Relaxed structures from a DFT study of an O vacancy holding one H in amorphous In-Ga-Zn oxide (In:Ga:Zn = 4:2:3)

They can include metastable forms and reference structures, such as a clean host or a free molecule. Learned potentials proposed many of the starting structures, and made any amorphous part.

A periodic cell (Ga16HIn32O95Zn24, charge +1), relaxed in r2SCAN:
168
Lattice="12.9054 0 0 0 12.9054 0 0 0 12.9054" pbc="T T T"
O 11.149 4.052 0.04
Ga 11.379 5.879 0.028
O 11.194 9.001 0.006
O 9.414 1.649 0.108
O 11.961 12.059 0.073
O 0.236 6.54 0.443
O 8.635 10.534 0.362
O 2.545 4.29 0.645
In 9.075 8.381 0.719
In 0.299 8.691 0.751
In 6.386 10.468 0.778
O 6.616 1.056 0.887
In 11.27 1.054 0.865
O 5.159 6.266 0.931
O 0.506 1.304 1.139
Zn 6.284 2.976 1.135
O 10.034 6.547 1.111
O 7.006 8.424 1.111
O 2.359 8.912 1.292
In 10.742 10.742 1.274
O 3.447 1.804 1.373
Ga 3.148 12.881 1.387
Zn 8.332 0.538 1.506
Zn 1.609 2.872 1.535
O 7.992 3.885 1.504
O 4.612 11.762 1.475
Zn 3.912 5.038 1.895
O 9.976 12.526 2.009
O 12.648 10.188 2.118
In 6.354 7 2.459
O 5.254 3.788 2.616
Zn 0.85 6.092 2.563
O 9.731 9.227 2.596
O 6.963 11.255 2.69
O 12.075 5.306 2.788
O 2.736 6.183 2.926
O 11.489 1.722 3.041
Ga 8.484 3.28 3.107
Zn 2.502 8.303 3.064
O 2.398 12.752 3.086
Zn 4.247 2.134 3.159
In 10.194 6.21 3.19
Ga 5.362 12.025 3.164
In 0.573 0.871 3.334
O 8.549 1.425 3.375
O 1.159 3.007 3.436
O 8.149 6.52 3.429
O 0.587 7.86 3.539
In 8.174 9.898 3.739
O 5.475 0.781 3.916
In 11.96 3.581 3.892
O 6.369 8.659 3.946
Ga 12.86 10.383 3.884
In 10.229 0.189 4.004
O 9.865 4.154 3.979
O 12.23 12.142 4.126
O 4.253 11.1 4.313
O 5.476 6.022 4.357
O 7.294 3.406 4.595
Zn 7.088 1.383 4.69
Ga 5.525 4.147 4.658
O 3.918 3.155 4.795
Zn 3.534 6.355 4.75
O 3.296 8.325 4.869
O 9.046 11.487 4.936
Ga 2.721 12.132 4.851
O 11.778 9.437 5.039
Ga 12.495 7.725 5.063
O 1.403 10.729 5.122
O 11.044 6.6 5.179
In 7.258 7.118 5.228
In 5.024 9.444 5.309
O 1.399 0.766 5.354
In 1.975 3.478 5.456
Zn 8.87 4.061 5.72
O 12.808 3.642 5.791
O 8.516 8.795 5.757
O 10.865 0.694 5.927
O 2.499 5.468 6.071
In 10.163 10.085 6.226
In 12.664 12.498 6.248
O 8.317 5.755 6.449
In 2.161 9.305 6.502
O 6.306 10.753 6.479
Zn 7.86 12.043 6.483
O 7.924 1.13 6.614
O 5.818 4.128 6.608
O 0.67 7.785 6.632
O 3.348 12.399 6.598
O 10.022 3.224 6.986
In 10.025 6.739 7.034
O 6.185 7.696 6.992
H 3.903 9.727 7.02
Zn 2.339 1.027 7.235
Ga 9.796 1.429 7.189
O 11.592 11.093 7.43
Zn 4.866 11.684 7.365
Zn 6.945 2.629 7.52
Ga 1.664 6.333 7.455
O 2.54 2.972 7.554
In 11.953 3.824 7.648
O 10.552 8.532 7.678
In 7.387 9.312 7.704
Zn 4.323 3.662 7.813
O 8.777 10.907 7.791
In 6.654 5.712 7.933
O 0.706 0.103 7.998
O 0.524 5.239 8.354
In 12.298 9.291 8.438
O 1.398 9.948 8.41
O 10.838 5.503 8.549
O 2.803 7.198 8.631
O 10.386 0.763 8.795
O 5.456 2.212 8.762
O 7.748 3.96 8.769
Zn 10.263 11.574 8.969
O 8.109 6.808 9.116
O 2.891 0.839 9.247
O 12.663 2.664 9.238
O 5.156 4.932 9.164
O 5.316 12.029 9.151
In 1.972 11.823 9.349
Zn 12.325 0.737 9.4
Ga 4.684 0.768 9.613
In 1.783 2.888 9.629
Ga 12.307 6.014 9.743
O 0.032 7.733 9.769
O 6.86 9.499 9.79
Zn 3.83 6.031 9.943
In 9.23 5.089 9.965
In 2.003 8.559 10.116
O 11.22 10.031 10.1
In 6.475 3.398 10.392
O 3.212 10.403 10.412
O 10.162 3.283 10.473
Ga 7.32 7.786 10.49
Zn 5.211 10.593 10.549
O 0.425 12.391 10.619
O 2.93 4.299 10.687
O 9.527 12.115 10.692
In 9.532 1.27 10.85
O 7.434 1.549 10.841
O 0.089 4.755 10.999
Zn 10.794 8.372 11.046
O 10.864 6.389 11.124
O 5.889 6.926 11.179
In 8.327 10.615 11.204
Ga 11.833 3.304 11.293
O 4.727 1.093 11.431
O 8.762 8.467 11.435
O 2.965 7.107 11.457
Zn 12.309 10.884 11.476
O 1.718 2.021 11.607
O 7.947 4.692 11.62
O 11.903 1.501 11.661
O 0.989 9.571 11.816
O 6.509 11.632 11.824
Ga 6.404 0.581 12.042
In 1.72 5.517 12.089
Ga 0.74 0.503 12.23
In 3.579 2.75 12.248
O 5.491 3.662 12.306
Zn 6.353 5.477 12.441
Zn 4.615 7.687 12.516
O 4.823 9.593 12.456
In 2.843 10.308 12.654
Zn 9.183 3.661 12.876
O 2.193 12.268 12.878

A periodic cell (Ga16HIn32O95Zn24, charge +1), relaxed in HSE06:
168
Lattice="12.9054 0 0 0 12.9054 0 0 0 12.9054" pbc="T T T"
O 11.141 4.088 0.036
Ga 11.369 5.91 0.024
O 11.182 9.004 0.009
O 9.458 1.643 0.09
O 11.915 12.04 0.066
O 0.23 6.553 0.44
O 8.613 10.542 0.363
O 2.539 4.295 0.637
In 9.067 8.397 0.729
In 0.282 8.706 0.744
In 6.372 10.463 0.788
In 11.294 1.025 0.857
O 6.64 1.066 0.875
O 5.184 6.277 0.954
O 0.515 1.292 1.138
Zn 6.287 2.983 1.139
O 10.042 6.576 1.131
O 7.009 8.432 1.132
O 2.327 8.938 1.288
In 10.723 10.743 1.275
O 3.45 1.81 1.37
Ga 3.142 12.89 1.386
Zn 8.364 0.575 1.494
O 8.008 3.863 1.517
O 4.619 11.798 1.47
Zn 1.627 2.862 1.55
Zn 3.917 5.053 1.891
O 9.989 12.536 2.013
O 12.62 10.181 2.118
Zn 0.834 6.105 2.547
In 6.375 7.004 2.476
O 5.253 3.789 2.62
O 9.708 9.262 2.586
O 6.93 11.218 2.705
O 12.072 5.29 2.804
O 2.73 6.186 2.927
O 11.508 1.719 3.045
Ga 8.495 3.277 3.122
Zn 2.482 8.294 3.052
O 2.397 12.78 3.087
Zn 4.254 2.143 3.17
In 10.196 6.185 3.195
Ga 5.361 12.053 3.151
In 0.572 0.872 3.345
O 8.567 1.427 3.383
O 8.16 6.53 3.45
O 1.17 2.994 3.451
O 0.572 7.856 3.53
In 8.167 9.899 3.745
O 5.494 0.794 3.915
In 11.976 3.571 3.896
Ga 12.842 10.387 3.877
In 10.238 0.186 4.001
O 9.879 4.144 3.984
O 6.37 8.646 3.964
O 12.229 12.144 4.131
O 4.241 11.131 4.289
O 5.492 6.02 4.368
O 7.305 3.41 4.601
Zn 7.105 1.393 4.694
Ga 5.535 4.152 4.668
Zn 3.542 6.37 4.745
O 3.918 3.18 4.799
Ga 2.699 12.131 4.845
O 3.305 8.34 4.852
O 9.052 11.484 4.929
O 11.769 9.436 5.029
Ga 12.491 7.732 5.056
O 1.408 10.708 5.088
O 11.044 6.607 5.176
In 7.265 7.121 5.248
In 5.006 9.486 5.252
O 1.374 0.73 5.358
In 1.986 3.511 5.465
Zn 8.889 4.071 5.726
O 8.495 8.818 5.742
O 12.824 3.645 5.789
O 10.856 0.689 5.924
O 2.509 5.482 6.077
In 10.156 10.065 6.217
In 12.64 12.498 6.252
O 8.341 5.763 6.46
In 2.154 9.314 6.481
O 6.281 10.745 6.472
Zn 7.87 12.024 6.472
O 7.931 1.119 6.624
O 5.84 4.115 6.617
O 0.691 7.789 6.601
O 3.343 12.393 6.582
O 10.048 3.216 6.984
In 10.056 6.715 7.04
O 6.236 7.654 7.037
H 3.897 9.696 6.997
Zn 2.319 1.011 7.229
Ga 9.802 1.428 7.192
Ga 1.66 6.347 7.45
O 11.576 11.081 7.41
Zn 4.851 11.682 7.369
Zn 6.939 2.607 7.539
O 2.553 2.961 7.55
In 11.972 3.824 7.645
O 10.578 8.513 7.648
In 7.357 9.318 7.693
Zn 4.341 3.655 7.818
O 8.766 10.878 7.776
O 0.695 0.073 7.996
In 6.681 5.691 7.952
O 0.502 5.267 8.332
In 12.29 9.305 8.44
O 1.39 9.944 8.396
O 10.834 5.485 8.559
O 2.791 7.192 8.641
O 10.392 0.757 8.796
O 5.453 2.202 8.783
O 7.755 3.937 8.782
Zn 10.237 11.564 8.958
O 2.88 0.816 9.241
O 12.699 2.664 9.207
O 5.174 4.929 9.173
O 8.121 6.764 9.161
O 5.287 12.024 9.158
In 1.955 11.809 9.347
Zn 12.333 0.751 9.4
Ga 4.668 0.762 9.623
In 1.801 2.867 9.626
Ga 12.301 6.021 9.74
O 0.03 7.739 9.745
O 6.862 9.491 9.782
Zn 3.814 6.014 9.929
In 9.235 5.062 9.973
In 1.992 8.549 10.111
O 11.219 10.044 10.09
In 6.482 3.387 10.399
O 3.189 10.389 10.409
O 10.177 3.264 10.476
Ga 7.331 7.786 10.488
Zn 5.197 10.586 10.554
O 0.437 12.401 10.628
O 2.916 4.294 10.678
O 9.469 12.119 10.66
In 9.52 1.264 10.842
O 7.434 1.547 10.854
O 0.084 4.763 10.995
O 10.867 6.404 11.122
Zn 10.774 8.391 11.052
O 5.907 6.941 11.2
In 8.302 10.621 11.22
Ga 11.829 3.319 11.321
O 4.728 1.106 11.432
O 8.75 8.489 11.446
O 2.951 7.097 11.457
Zn 12.316 10.892 11.472
O 1.761 2.021 11.597
O 7.952 4.668 11.618
O 11.951 1.522 11.674
O 0.979 9.563 11.808
O 6.49 11.626 11.835
Ga 6.395 0.576 12.045
In 1.711 5.513 12.085
Ga 0.773 0.53 12.218
In 3.59 2.768 12.254
O 5.493 3.667 12.3
Zn 6.357 5.481 12.433
Zn 4.615 7.684 12.514
O 4.799 9.599 12.477
In 2.821 10.304 12.646
Zn 9.189 3.653 12.884
O 2.19 12.261 12.884

A periodic cell (Ga16HIn32O95Zn24, net moment 1 μB), relaxed in r2SCAN:
168
Lattice="12.9054 0 0 0 12.9054 0 0 0 12.9054" pbc="T T T"
O 11.136 4.043 0.018
O 11.149 9.004 0
O 9.412 1.644 0.101
Ga 11.351 5.87 0.052
O 11.935 12.036 0.078
O 8.592 10.547 0.338
O 0.214 6.52 0.443
O 2.54 4.292 0.627
In 9.067 8.391 0.694
In 0.231 8.679 0.737
In 6.393 10.445 0.767
In 11.265 1.035 0.853
O 6.607 1.05 0.876
O 5.173 6.239 0.914
O 6.998 8.353 1.008
O 0.496 1.304 1.121
Zn 6.28 2.979 1.135
O 10.011 6.554 1.137
O 2.281 8.891 1.275
In 10.712 10.738 1.294
O 3.437 1.812 1.36
Ga 3.133 12.888 1.389
Zn 8.335 0.563 1.499
Zn 1.59 2.881 1.509
O 7.989 3.889 1.514
O 4.63 11.816 1.502
Zn 3.905 5.05 1.877
O 9.96 12.531 2.011
O 12.618 10.166 2.143
In 6.467 6.903 2.406
Zn 0.773 5.954 2.535
O 5.265 3.827 2.601
O 9.668 9.253 2.589
O 11.983 5.219 2.713
O 6.941 11.235 2.699
O 2.656 6.086 2.936
O 11.471 1.716 3.018
Zn 2.286 8.11 2.997
Zn 4.22 2.212 3.129
Ga 8.472 3.297 3.124
Ga 5.452 12.222 3.131
O 2.349 12.76 3.065
In 10.185 6.221 3.232
In 0.549 0.894 3.321
O 8.548 1.437 3.377
O 1.138 3.031 3.412
O 8.142 6.455 3.529
O 0.44 7.72 3.491
In 4.553 9.422 3.656
O 6.434 8.603 3.85
In 8.162 9.928 3.824
O 5.542 0.948 3.875
In 11.926 3.558 3.909
Ga 12.86 10.412 3.903
In 10.224 0.195 4.01
O 9.857 4.139 4.01
O 12.228 12.16 4.129
O 4.331 11.322 4.336
O 5.446 6.02 4.365
O 7.292 3.435 4.608
Ga 5.522 4.157 4.684
Zn 7.138 1.423 4.758
O 3.898 3.19 4.776
Zn 3.528 6.359 4.753
O 3.191 8.31 4.805
Ga 2.693 12.213 4.85
O 11.784 9.448 5.045
O 9.09 11.514 4.966
Ga 12.491 7.735 5.108
O 1.444 10.742 5.097
O 11.046 6.591 5.214
O 1.367 0.824 5.338
In 7.125 7.168 5.291
In 1.962 3.5 5.45
Zn 8.867 4.093 5.737
O 12.805 3.664 5.784
O 8.494 8.794 5.756
O 10.9 0.767 5.911
O 2.49 5.484 6.073
In 12.66 12.524 6.249
In 10.151 10.078 6.258
O 8.285 5.766 6.446
O 6.398 10.892 6.403
In 2.324 9.358 6.5
O 7.975 1.174 6.625
O 5.811 4.11 6.625
O 0.741 7.849 6.621
Zn 7.876 12.092 6.55
O 3.335 12.476 6.569
O 10.036 3.261 7
In 9.964 6.752 7.059
Zn 2.338 1.057 7.249
Ga 9.834 1.464 7.197
O 6.244 7.599 7.162
H 3.941 9.792 7.164
Zn 4.776 11.441 7.176
O 11.604 11.109 7.419
Zn 6.948 2.625 7.52
Ga 1.676 6.372 7.455
O 2.535 2.998 7.55
In 11.963 3.861 7.645
O 10.632 8.513 7.64
In 7.225 9.41 7.614
Zn 4.327 3.648 7.831
O 8.797 10.881 7.824
O 0.713 0.108 7.993
In 6.687 5.681 7.987
O 0.532 5.267 8.344
In 12.352 9.302 8.401
O 1.429 9.964 8.417
O 10.842 5.514 8.561
O 5.463 2.172 8.741
O 2.823 7.182 8.659
O 10.397 0.754 8.793
O 7.765 3.92 8.784
Zn 10.276 11.55 8.973
O 5.125 11.942 9.047
O 12.664 2.668 9.223
O 5.174 4.881 9.206
O 8.177 6.745 9.172
O 2.86 0.88 9.265
In 2.003 11.828 9.339
Zn 12.337 0.736 9.389
Ga 4.668 0.717 9.547
In 1.778 2.908 9.627
Ga 12.307 6.024 9.742
O 0.04 7.735 9.763
O 6.831 9.505 9.772
In 9.248 5.066 9.991
Zn 3.865 6.035 9.955
In 2.005 8.554 10.116
O 11.251 10.026 10.07
In 6.473 3.35 10.388
Ga 7.332 7.797 10.443
O 10.173 3.258 10.457
O 3.184 10.385 10.457
Zn 5.18 10.589 10.506
O 0.442 12.394 10.617
O 2.932 4.306 10.686
O 9.548 12.099 10.705
In 9.539 1.253 10.842
O 7.441 1.511 10.835
O 0.097 4.745 10.979
Zn 10.789 8.379 11.014
O 10.872 6.394 11.143
O 5.894 6.934 11.146
In 8.295 10.619 11.167
Ga 11.839 3.297 11.281
O 4.728 1.089 11.376
O 8.767 8.492 11.397
O 2.977 7.113 11.473
Zn 12.301 10.896 11.461
O 1.707 2.042 11.615
O 7.946 4.652 11.629
O 11.905 1.492 11.653
O 0.945 9.561 11.814
O 6.472 11.621 11.791
Ga 6.381 0.565 12.029
In 1.717 5.528 12.077
Ga 0.75 0.513 12.215
In 3.581 2.747 12.225
O 5.493 3.641 12.301
Zn 6.345 5.468 12.391
Zn 4.655 7.693 12.528
O 4.792 9.6 12.504
In 2.798 10.287 12.647
Zn 9.177 3.647 12.887
O 2.189 12.265 12.878

A periodic cell (Ga16HIn32O95Zn24, net moment 1 μB), relaxed in HSE06:
168
Lattice="12.9054 0 0 0 12.9054 0 0 0 12.9054" pbc="T T T"
O 11.13 4.079 0.009
Ga 11.344 5.902 0.036
O 11.139 9.009 0.004
O 9.455 1.641 0.083
O 11.89 12.022 0.069
O 8.567 10.556 0.34
O 0.208 6.534 0.438
O 2.532 4.296 0.618
In 9.062 8.407 0.704
In 0.221 8.695 0.733
In 11.288 1.012 0.846
In 6.375 10.44 0.776
O 6.631 1.064 0.862
O 5.197 6.246 0.935
O 7.006 8.363 1.028
O 0.505 1.292 1.123
Zn 6.284 2.989 1.135
O 10.026 6.582 1.149
O 2.254 8.917 1.272
In 10.695 10.743 1.292
O 3.44 1.819 1.358
Ga 3.131 12.896 1.389
Zn 8.363 0.601 1.486
Zn 1.611 2.869 1.529
O 8.007 3.862 1.524
O 4.636 11.85 1.498
Zn 3.91 5.06 1.874
O 9.971 12.541 2.013
O 12.593 10.166 2.139
In 6.475 6.923 2.422
Zn 0.76 5.98 2.515
O 5.261 3.82 2.605
O 9.652 9.289 2.576
O 11.99 5.202 2.735
O 6.897 11.188 2.718
O 2.653 6.089 2.933
O 11.492 1.711 3.025
Zn 2.286 8.112 2.986
Zn 4.233 2.207 3.144
Ga 8.481 3.292 3.138
Ga 5.437 12.216 3.135
O 2.36 12.789 3.072
In 10.189 6.187 3.227
In 0.553 0.889 3.333
O 8.564 1.437 3.384
O 1.15 3.013 3.43
O 8.154 6.452 3.525
O 0.435 7.729 3.48
In 4.585 9.417 3.68
In 8.161 9.927 3.824
O 5.552 0.936 3.881
In 11.944 3.545 3.914
O 6.451 8.587 3.873
Ga 12.843 10.412 3.893
In 10.231 0.19 4.007
O 9.871 4.125 4.014
O 12.225 12.159 4.132
O 4.317 11.313 4.326
O 5.463 6.017 4.378
O 7.3 3.434 4.613
Ga 5.53 4.16 4.69
Zn 3.534 6.371 4.745
Zn 7.149 1.426 4.755
O 3.901 3.207 4.784
O 3.198 8.32 4.788
Ga 2.678 12.195 4.846
O 11.774 9.445 5.031
O 9.093 11.508 4.958
Ga 12.49 7.741 5.093
O 1.441 10.721 5.067
O 11.051 6.594 5.201
O 1.341 0.783 5.343
In 7.156 7.158 5.296
In 1.975 3.53 5.457
Zn 8.885 4.095 5.742
O 8.491 8.807 5.743
O 12.82 3.66 5.785
O 10.887 0.752 5.91
O 2.499 5.494 6.079
In 10.15 10.061 6.247
In 12.639 12.521 6.253
O 6.388 10.892 6.433
O 8.315 5.771 6.458
In 2.305 9.363 6.477
Zn 7.889 12.072 6.545
O 7.98 1.165 6.634
O 5.832 4.102 6.632
O 0.755 7.85 6.589
O 3.326 12.469 6.556
O 10.062 3.25 6.998
In 10.005 6.732 7.051
Zn 2.315 1.041 7.236
Ga 9.837 1.461 7.199
O 6.285 7.584 7.165
H 3.907 9.764 7.157
Zn 4.769 11.459 7.188
Ga 1.667 6.385 7.446
O 11.594 11.097 7.4
Zn 6.941 2.606 7.539
O 2.545 2.987 7.547
In 11.979 3.859 7.645
O 10.655 8.496 7.615
In 7.222 9.405 7.609
Zn 4.341 3.645 7.832
O 8.801 10.85 7.807
O 0.699 0.086 7.994
In 6.704 5.671 7.993
O 0.501 5.299 8.318
In 12.338 9.319 8.41
O 1.412 9.962 8.411
O 10.833 5.5 8.565
O 2.804 7.177 8.665
O 10.403 0.753 8.795
O 5.457 2.169 8.762
O 7.765 3.909 8.793
Zn 10.253 11.545 8.965
O 5.107 11.948 9.062
O 12.697 2.676 9.205
O 5.187 4.889 9.207
O 8.166 6.721 9.203
O 2.848 0.859 9.258
In 1.984 11.815 9.337
Zn 12.344 0.753 9.395
Ga 4.652 0.718 9.56
In 1.801 2.875 9.623
Ga 12.297 6.035 9.735
O 0.035 7.744 9.744
O 6.832 9.503 9.765
Zn 3.842 6.019 9.941
In 9.246 5.048 9.991
In 1.994 8.548 10.11
O 11.245 10.043 10.066
In 6.476 3.35 10.392
Ga 7.333 7.803 10.446
O 10.182 3.246 10.458
O 3.163 10.375 10.454
Zn 5.167 10.587 10.508
O 0.454 12.405 10.627
O 2.916 4.297 10.675
O 9.482 12.109 10.671
In 9.524 1.253 10.834
O 7.438 1.519 10.847
O 0.085 4.763 10.977
Zn 10.767 8.4 11.021
O 10.868 6.412 11.134
O 5.904 6.951 11.168
In 8.269 10.627 11.185
Ga 11.835 3.313 11.299
O 4.727 1.106 11.379
O 8.753 8.514 11.406
O 2.958 7.102 11.471
Zn 12.313 10.902 11.46
O 1.747 2.039 11.608
O 7.95 4.638 11.624
O 11.948 1.514 11.665
O 0.938 9.555 11.808
O 6.453 11.621 11.802
Ga 6.373 0.565 12.03
In 1.707 5.522 12.07
Ga 0.781 0.536 12.207
In 3.591 2.765 12.233
O 5.493 3.65 12.292
Zn 6.351 5.477 12.386
Zn 4.647 7.69 12.529
O 4.771 9.604 12.518
In 2.781 10.284 12.642
Zn 9.184 3.643 12.89
O 2.186 12.257 12.889

A periodic cell (Ga16HIn32O95Zn24, charge -1), relaxed in r2SCAN:
168
Lattice="12.9054 0 0 0 12.9054 0 0 0 12.9054" pbc="T T T"
O 11.184 8.948 0.018
O 11.965 12.047 0.039
O 9.422 1.594 0.103
O 11.152 4.04 0.056
Ga 11.324 5.877 0.066
O 0.199 6.517 0.412
O 8.668 10.527 0.355
O 2.554 4.287 0.586
In 0.299 8.68 0.638
In 6.359 10.547 0.735
In 9.017 8.373 0.771
O 6.638 1.045 0.863
In 11.27 1.028 0.869
O 5.189 6.342 1.016
O 0.5 1.316 1.118
O 9.957 6.534 1.121
O 2.36 8.804 1.065
Zn 6.286 2.948 1.156
O 3.445 1.839 1.34
In 10.813 10.708 1.26
Ga 3.132 0.019 1.352
O 7.008 8.641 1.421
O 4.587 11.79 1.427
Zn 1.608 2.895 1.511
O 8.02 3.808 1.518
Zn 8.302 0.432 1.555
Zn 3.938 5.018 1.851
O 10 12.472 2.015
O 12.738 10.143 2.097
O 5.264 3.784 2.606
Zn 0.764 6.072 2.59
O 9.805 9.243 2.591
O 7.018 11.459 2.579
O 11.968 5.351 2.744
In 6.031 7.32 2.699
Zn 2.532 8.134 2.803
O 2.624 5.978 2.892
O 11.461 1.73 3.038
Zn 4.219 2.167 3.15
Ga 8.498 3.21 3.122
Ga 5.36 12.083 3.113
O 2.408 12.841 3.057
In 10.097 6.259 3.235
In 0.558 0.911 3.329
O 8.569 1.356 3.409
O 1.124 3.057 3.395
O 8.081 6.693 3.422
In 8.169 9.995 3.534
O 0.713 7.878 3.609
O 4.173 8.073 3.717
O 5.523 0.852 3.796
In 11.929 3.615 3.852
Ga 0.05 10.376 3.873
In 10.248 0.121 4.011
O 9.836 4.163 3.984
O 12.258 12.125 4.044
O 4.244 11.151 4.223
O 6.58 8.889 4.268
O 5.554 5.956 4.47
O 7.307 3.34 4.601
Zn 3.584 6.387 4.624
Zn 7.088 1.332 4.729
Ga 5.558 4.109 4.689
O 3.899 3.204 4.768
Ga 2.796 12.274 4.826
O 9.017 11.38 4.946
O 11.818 9.48 5.025
Ga 12.553 7.773 5.118
O 11.074 6.657 5.172
O 1.442 10.857 5.2
O 1.348 0.824 5.327
In 7.275 7.125 5.302
In 4.804 9.434 5.272
In 1.975 3.582 5.42
O 12.808 3.748 5.735
Zn 8.868 4.002 5.738
O 10.893 0.586 5.922
O 2.528 5.595 5.989
O 3.763 0.087 6.238
O 8.658 8.506 6.167
In 12.738 12.396 6.196
In 10.171 10.02 6.272
O 8.325 5.67 6.459
Zn 7.765 11.954 6.498
O 7.939 1.065 6.626
O 5.852 4.032 6.635
O 0.762 7.868 6.638
O 6.181 10.733 6.57
In 2.374 9.397 6.655
O 10.062 3.144 6.944
In 9.961 6.803 7.013
O 6.163 7.577 7.096
Zn 2.407 1.085 7.175
Ga 9.826 1.353 7.164
Ga 1.697 6.398 7.422
Zn 4.735 11.793 7.372
O 2.538 3.061 7.519
O 11.604 11.093 7.457
Zn 6.981 2.572 7.563
In 11.956 3.854 7.604
O 10.754 8.479 7.688
In 7.293 9.28 7.714
Zn 4.348 3.635 7.831
O 8.762 10.866 7.788
O 0.821 0.05 7.913
In 6.686 5.661 7.941
H 3.262 11.112 7.862
O 0.527 5.292 8.294
O 10.825 5.497 8.528
In 12.345 9.304 8.52
O 1.394 9.87 8.52
O 2.822 7.182 8.671
O 10.43 0.741 8.786
O 5.487 2.246 8.807
O 7.788 3.932 8.795
Zn 10.244 11.562 8.942
O 12.692 2.627 9.127
O 2.923 0.912 9.217
O 5.19 4.921 9.198
O 8.127 6.77 9.17
O 5.428 12.111 9.153
Zn 12.4 0.7 9.26
In 2.088 11.806 9.291
Ga 4.709 0.797 9.62
In 1.785 2.9 9.591
Ga 12.298 6.002 9.706
O 6.867 9.473 9.823
Zn 3.849 6.017 9.949
O 0.024 7.702 9.889
In 9.252 5.084 9.989
O 11.166 10.018 10.137
In 2.014 8.535 10.156
In 6.492 3.444 10.428
O 10.182 3.268 10.48
Ga 7.308 7.748 10.513
O 3.275 10.387 10.463
Zn 5.249 10.634 10.49
O 0.481 12.411 10.546
O 2.929 4.303 10.659
O 9.494 12.112 10.654
In 9.564 1.255 10.837
O 7.469 1.589 10.842
O 0.095 4.704 10.929
O 10.844 6.346 11.137
Zn 10.789 8.332 11.067
In 8.356 10.579 11.202
Ga 11.834 3.299 11.321
O 5.903 6.908 11.266
O 4.742 1.11 11.445
Zn 12.328 10.932 11.403
O 2.967 7.081 11.47
O 8.732 8.424 11.497
O 1.721 2.044 11.581
O 11.919 1.497 11.659
O 7.962 4.693 11.663
O 0.973 9.639 11.754
O 6.541 11.65 11.794
Ga 6.439 0.601 12.014
In 1.687 5.506 12.058
Ga 0.744 0.531 12.176
In 3.589 2.774 12.218
O 5.499 3.694 12.339
O 4.857 9.58 12.477
Zn 6.398 5.495 12.573
Zn 4.573 7.682 12.559
In 2.873 10.343 12.611
Zn 9.182 3.604 12.882
O 2.179 12.289 12.853
